Relaxed surfaces of MgCd2O3 (Cmcm)

Miller indices refer to the conventional cell with roughly a = 11.2 Å, b = 6.5 Å, c = 4.6 Å. A slab's termination, or an adsorbate's site, needn't be the most stable one. Unless it was free, the lattice is the bulk crystal's, which may come from another functional.

A (001) slab (12 Cd, 6 Mg and 18 O atoms), relaxed in r2SCAN:
36
Lattice="6.4602 0 0 -3.2005 5.6116 0 0 0 25.8895" pbc="T T F"
Cd 2.682 0.95 7.154
Cd -0.504 2.801 7.154
O 3.716 2.945 7.165
O 0.717 4.687 7.165
O 0.479 0.824 7.299
Mg 2.734 4.707 7.406
Mg 0.528 0.909 9.504
O 2.533 0.934 9.497
O -0.443 2.663 9.497
Cd 3.78 2.798 9.487
Cd 0.557 4.67 9.487
O 2.787 4.798 9.502
O 0.467 0.804 11.779
Cd 2.666 0.945 11.799
Cd -0.5 2.784 11.799
O 3.703 2.96 11.792
O 0.737 4.683 11.792
Mg 2.742 4.72 11.775
Mg 0.518 0.892 14.115
O 2.523 0.928 14.098
O -0.443 2.651 14.098
Cd 3.76 2.827 14.09
Cd 0.593 4.667 14.09
O 2.793 4.807 14.111
O 0.472 0.813 16.388
Cd 2.702 0.942 16.403
Cd -0.521 2.814 16.403
O 3.703 2.949 16.392
O 0.727 4.678 16.392
Mg 2.731 4.702 16.385
Mg 0.525 0.904 18.484
O 2.781 4.787 18.591
O 2.542 0.924 18.725
O -0.456 2.666 18.725
Cd 3.764 2.811 18.736
Cd 0.577 4.662 18.736
